Relaxed crystal structures

LiTl2InF6 (Fm-3m), relaxed in PBE0:
{"group": "Fm-3m", "cell": {"a": 8.492}, "sites": [["Li", "4a", 0, 0, 0], ["Tl", "8c", 0.25, 0.25, 0.25], ["In", "4b", 0.5, 0.5, 0.5], ["F", "24e", 0.2539, 0, 0]]}

Rb2NaInF6 (Fm-3m), relaxed in PBE0:
{"group": "Fm-3m", "cell": {"a": 8.743}, "sites": [["Na", "4a", 0, 0, 0], ["Rb", "8c", 0.25, 0.25, 0.25], ["In", "4b", 0.5, 0.5, 0.5], ["F", "24e", 0.2624, 0, 0]]}

InF3 (R-3c), relaxed in PBE0:
{"group": "R-3c", "cell": {"a": 5.631, "c": 14.372}, "sites": [["In", "6b", 0, 0, 0], ["F", "18e", 0.5845, 0, 0.25]]}

Cs2NaInF6 (Fm-3m), relaxed in PBE0:
{"group": "Fm-3m", "cell": {"a": 8.968}, "sites": [["Na", "4a", 0, 0, 0], ["Cs", "8c", 0.25, 0.25, 0.25], ["In", "4b", 0.5, 0.5, 0.5], ["F", "24e", 0.2668, 0, 0]]}

Cs2KInF6 (Fm-3m), relaxed in PBE0:
{"group": "Fm-3m", "cell": {"a": 9.343}, "sites": [["K", "4a", 0, 0, 0], ["Cs", "8c", 0.25, 0.25, 0.25], ["In", "4b", 0.5, 0.5, 0.5], ["F", "24e", 0.2771, 0, 0]]}

Rb2LiInF6 (Fm-3m), relaxed in PBE0:
{"group": "Fm-3m", "cell": {"a": 8.457}, "sites": [["Li", "4a", 0, 0, 0], ["Rb", "8c", 0.25, 0.25, 0.25], ["In", "4b", 0.5, 0.5, 0.5], ["F", "24e", 0.2535, 0, 0]]}

Cs2LiInF6 (Fm-3m), relaxed in PBE0:
{"group": "Fm-3m", "cell": {"a": 8.756}, "sites": [["Li", "4a", 0, 0, 0], ["Cs", "8c", 0.25, 0.25, 0.25], ["In", "4b", 0.5, 0.5, 0.5], ["F", "24e", 0.26, 0, 0]]}

K2LiInF6 (Fm-3m), relaxed in PBE0:
{"group": "Fm-3m", "cell": {"a": 8.286}, "sites": [["Li", "4a", 0, 0, 0], ["K", "8c", 0.25, 0.25, 0.25], ["In", "4b", 0.5, 0.5, 0.5], ["F", "24e", 0.2499, 0, 0]]}

Rb2KInF6 (Fm-3m), relaxed in PBE0:
{"group": "Fm-3m", "cell": {"a": 9.201}, "sites": [["K", "4a", 0, 0, 0], ["Rb", "8c", 0.25, 0.25, 0.25], ["In", "4b", 0.5, 0.5, 0.5], ["F", "24e", 0.2746, 0, 0]]}

K2LiInF6 (P-3m1), relaxed in PBE0:
{"group": "P-3m1", "cell": {"a": 5.901, "c": 5.325}, "sites": [["In", "1a", 0, 0, 0], ["Li", "1b", 0, 0, 0.5], ["K", "2d", "1/3", "2/3", 0.3594], ["F", "6i", 0.3046, 1.1523, 0.258]]}

K2LiInF6 (R3), relaxed in PBE0:
{"group": "R3", "cell": {"a": 6.067, "c": 15.324}, "sites": [["In", "3a", 0, 0, 0], ["K", "3a", 0, 0, 0.5159], ["K", "3a", 0, 0, 0.7767], ["Li", "3a", 0, 0, 0.2017], ["F", "9b", 0.0437, 0.2749, 0.0902], ["F", "9b", 0.0568, 0.7521, 0.9198]]}
